Relaxed structures: Cmcm InI(010) on Fd-3m Si(100)

5 cells of InI(010) on 8 of Si(100), with [201] along [001]; the film is strained by +3.1% and +0.1% in the plane and −0.6% along its normal. The learned potential PET-MAD placed the film on the substrate, for up to three pairs of terminations. DFT then relaxed up to 6 Å on each side of the interface, with the rest of the substrate held and the rest of the film rigid, and the same atoms of each slab alone.

The interface (16 H, 40 I, 40 In and 136 Si atoms), relaxed in r2SCAN+rVV10:
232
Lattice="7.6806 7.6806 0 -7.6806 7.6806 0 0 0 61.44" pbc="T T F"
H -1.917 5.5 6.915
H 1.923 5.5 6.915
H -5.758 9.34 6.915
H -1.918 9.34 6.915
H 1.923 9.34 6.915
H 5.763 9.34 6.915
H -1.917 13.18 6.915
H 1.923 13.18 6.915
H -1.926 3.691 8.065
H 1.915 3.691 8.065
H -5.766 7.531 8.065
H -1.926 7.531 8.065
H 1.915 7.531 8.065
H 5.755 7.531 8.065
H -1.926 11.371 8.065
H 1.915 11.371 8.065
Si -1.921 2.223 8.289
Si 1.92 2.223 8.289
Si -5.761 6.063 8.289
Si -1.921 6.063 8.289
Si 1.92 6.063 8.289
Si 5.76 6.063 8.289
Si -1.92 9.904 8.289
Si 1.92 9.904 8.289
Si -0.001 1.895 9.58
Si -3.842 5.736 9.58
Si -0.001 5.736 9.58
Si 3.839 5.736 9.58
Si -3.842 9.576 9.58
Si -0.001 9.576 9.58
Si 3.839 9.576 9.58
Si -0.001 13.416 9.58
Si 0 3.818 10.936
Si -3.84 7.658 10.936
Si 0 7.658 10.936
Si 3.84 7.658 10.936
Si -3.84 11.499 10.936
Si 0 11.499 10.936
Si 3.84 11.498 10.936
Si 0 15.339 10.936
Si -1.92 3.842 12.293
Si 1.92 3.842 12.293
Si -5.761 7.683 12.293
Si -1.921 7.683 12.293
Si 1.92 7.683 12.293
Si 5.76 7.683 12.293
Si -1.92 11.523 12.293
Si 1.92 11.523 12.293
Si -1.92 1.92 13.647
Si 1.92 1.92 13.647
Si -5.76 5.76 13.647
Si -1.92 5.76 13.647
Si 1.92 5.76 13.647
Si 5.76 5.76 13.647
Si -1.92 9.601 13.647
Si 1.92 9.601 13.647
Si 0 1.92 15.005
Si -3.84 5.76 15.005
Si 0 5.76 15.005
Si 3.84 5.76 15.005
Si -3.84 9.601 15.005
Si 0 9.601 15.005
Si 3.84 9.601 15.005
Si 0 13.441 15.005
Si 0 0 16.363
Si -3.84 3.84 16.363
Si 0 3.84 16.363
Si 3.84 3.84 16.363
Si -3.84 7.681 16.363
Si 0 7.681 16.363
Si 3.84 7.681 16.363
Si 0 11.521 16.363
Si -1.92 3.84 17.72
Si 1.92 3.84 17.72
Si -5.76 7.681 17.72
Si -1.92 7.681 17.72
Si 1.92 7.681 17.72
Si 5.76 7.681 17.72
Si -1.92 11.521 17.72
Si 1.92 11.521 17.72
Si -1.92 1.92 19.078
Si 1.92 1.92 19.078
Si -5.76 5.76 19.078
Si -1.92 5.76 19.078
Si 1.92 5.76 19.078
Si 5.76 5.76 19.078
Si -1.92 9.601 19.078
Si 1.92 9.601 19.078
Si 0 1.92 20.436
Si -3.84 5.76 20.436
Si 0 5.76 20.436
Si 3.84 5.76 20.436
Si -3.84 9.601 20.436
Si 0 9.601 20.436
Si 3.84 9.601 20.436
Si 0 13.441 20.436
Si 0 0 21.794
Si -3.84 3.84 21.794
Si 0 3.84 21.794
Si 3.84 3.84 21.794
Si -3.84 7.681 21.794
Si 0 7.681 21.794
Si 3.84 7.681 21.794
Si 0 11.521 21.794
Si -1.92 3.84 23.151
Si 1.92 3.84 23.151
Si -5.76 7.681 23.151
Si -1.92 7.681 23.151
Si 1.92 7.681 23.151
Si 5.76 7.681 23.151
Si -1.92 11.521 23.151
Si 1.92 11.521 23.151
Si -1.92 1.92 24.509
Si 1.92 1.92 24.509
Si -5.76 5.76 24.509
Si -1.92 5.76 24.509
Si 1.92 5.76 24.509
Si 5.76 5.76 24.509
Si -1.92 9.601 24.509
Si 1.92 9.601 24.509
Si 3.843 5.741 25.843
Si -3.848 5.757 25.779
Si 3.853 9.535 25.828
Si 0.01 1.934 25.908
Si 0.009 5.737 25.927
Si -0.002 9.61 25.876
Si -3.853 9.677 25.857
Si -0.002 13.461 25.929
Si -3.809 3.822 27.054
Si -3.904 7.688 27.061
Si 3.891 7.624 27.212
Si 0.008 7.699 27.249
Si 0.015 0.044 27.324
Si 3.824 3.897 27.289
Si -0.019 11.508 27.28
Si 0.029 3.813 27.358
Si -2.045 7.636 28.426
Si 2.023 11.575 28.461
Si -2.019 3.766 28.557
Si -5.665 7.728 28.613
Si 1.974 7.672 28.567
Si 5.759 7.652 28.674
Si -1.939 11.453 28.67
Si 1.95 3.947 28.788
Si 2.68 9.65 29.615
Si -2.594 5.706 29.801
Si -5.021 5.753 29.755
Si -2.438 9.45 29.857
Si -4.917 9.619 29.857
Si 5.07 9.578 29.887
Si -1.783 13.379 30.033
Si 1.551 5.971 30.118
In -0.862 7.346 31.207
In 0.553 13.201 31.253
In 3.762 5.922 31.498
In -2.618 3.753 31.964
I 1.572 9.975 31.963
In -5.439 9.467 32.441
I 7.261 8.069 32.612
I 0.374 4.309 32.785
I -2.827 11.098 32.884
I -3.99 6.943 33.029
I 3.597 6.938 34.306
I 0.565 12.544 34.965
I -0.843 8.096 35.149
I -2.607 3.421 35.299
I -5.619 9.598 35.443
In 6.639 7.878 35.714
In 0.413 5.007 35.835
In 2.01 9.592 35.794
In -2.331 10.974 35.924
In -4.098 6.401 35.998
In 2.875 4.195 38.342
In -1.733 5.731 38.342
In -6.341 7.267 38.342
In 4.411 8.803 38.342
In -0.197 10.339 38.342
I -0.195 2.658 38.89
I 1.341 7.266 38.89
I -3.267 8.802 38.89
I 2.877 11.874 38.89
I -1.731 13.411 38.89
I 2.878 4.194 41.535
I -1.73 5.73 41.535
I -6.338 7.266 41.535
I 4.414 8.802 41.535
I -0.194 10.338 41.535
In -0.196 2.656 42.084
In 1.341 7.264 42.084
In -3.268 8.801 42.084
In 2.877 11.873 42.084
In -1.732 13.409 42.084
In -2.501 3.427 44.617
In 3.643 6.499 44.617
In -0.965 8.035 44.617
In -5.573 9.571 44.617
In 0.571 12.643 44.617
I 0.573 4.962 45.164
I -4.035 6.498 45.164
I 6.718 8.034 45.164
I 2.109 9.57 45.164
I -2.499 11.106 45.164
I -2.498 3.426 47.809
I 3.646 6.498 47.809
I -0.962 8.034 47.809
I -5.571 9.57 47.809
I 0.574 12.642 47.809
In 0.573 4.96 48.358
In -4.036 6.496 48.358
In 6.717 8.032 48.358
In 2.109 9.569 48.358
In -2.5 11.105 48.358
In 2.862 4.181 50.897
In -1.746 5.717 50.897
In -6.354 7.253 50.897
In 4.399 8.789 50.897
In -0.21 10.325 50.897
I -0.193 2.654 51.42
I 1.343 7.262 51.42
I -3.265 8.798 51.42
I 2.88 11.87 51.42
I -1.729 13.407 51.42
I 2.884 4.197 54.095
I -1.724 5.733 54.095
I -6.333 7.269 54.095
I 4.42 8.805 54.095
I -0.188 10.342 54.095
In -0.192 2.653 54.611
In 1.344 7.262 54.611
In -3.264 8.798 54.611
In 2.88 11.87 54.611
In -1.728 13.406 54.611

The strained slab of Cmcm InI(010) alone (40 I and 40 In atoms), relaxed in r2SCAN+rVV10:
80
Lattice="7.6806 7.6806 0 -7.6806 7.6806 0 0 0 35.84" pbc="T T F"
In -2.497 3.414 6.659
In 3.649 6.485 6.663
In -0.961 8.021 6.664
In -5.573 9.555 6.665
In 0.577 12.628 6.661
I 0.573 4.973 7.182
I -4.035 6.508 7.188
I 6.718 8.046 7.183
I 2.109 9.58 7.183
I -2.501 11.118 7.18
I -2.5 3.436 9.852
I 3.647 6.509 9.851
I -0.965 8.042 9.856
I -5.569 9.577 9.853
I 0.575 12.656 9.852
In 0.568 4.972 10.376
In -4.041 6.511 10.378
In 6.712 8.048 10.375
In 2.103 9.582 10.375
In -2.503 11.121 10.375
In 2.876 4.205 12.912
In -1.732 5.741 12.912
In -6.341 7.277 12.912
In 4.412 8.813 12.912
In -0.196 10.349 12.912
I -0.194 2.668 13.459
I 1.342 7.276 13.459
I -3.266 8.812 13.459
I 2.878 11.885 13.459
I -1.73 13.421 13.459
I 2.879 4.204 16.104
I -1.729 5.74 16.104
I -6.338 7.276 16.104
I 4.415 8.812 16.104
I -0.193 10.348 16.104
In -0.195 2.666 16.653
In 1.341 7.275 16.653
In -3.267 8.811 16.653
In 2.877 11.883 16.653
In -1.731 13.419 16.653
In -2.5 3.437 19.186
In 3.644 6.509 19.186
In -0.964 8.045 19.186
In -5.573 9.581 19.186
In 0.572 12.654 19.186
I 0.574 4.972 19.734
I -4.035 6.508 19.734
I 6.718 8.044 19.734
I 2.11 9.581 19.734
I -2.498 11.117 19.734
I -2.498 3.436 22.378
I 3.647 6.508 22.378
I -0.961 8.044 22.378
I -5.57 9.58 22.378
I 0.575 12.653 22.378
In 0.573 4.971 22.927
In -4.035 6.507 22.927
In 6.718 8.043 22.927
In 2.109 9.579 22.927
In -2.499 11.115 22.927
In 2.863 4.191 25.467
In -1.745 5.727 25.467
In -6.354 7.264 25.467
In 4.399 8.8 25.467
In -0.209 10.336 25.467
I -0.192 2.664 25.989
I 1.344 7.272 25.989
I -3.264 8.809 25.989
I 2.88 11.881 25.989
I -1.728 13.417 25.989
I 2.885 4.207 28.664
I -1.724 5.743 28.664
I -6.332 7.28 28.664
I 4.421 8.816 28.664
I -0.188 10.352 28.664
In -0.191 2.664 29.181
In 1.345 7.272 29.181
In -3.264 8.808 29.181
In 2.881 11.88 29.181
In -1.728 13.417 29.181
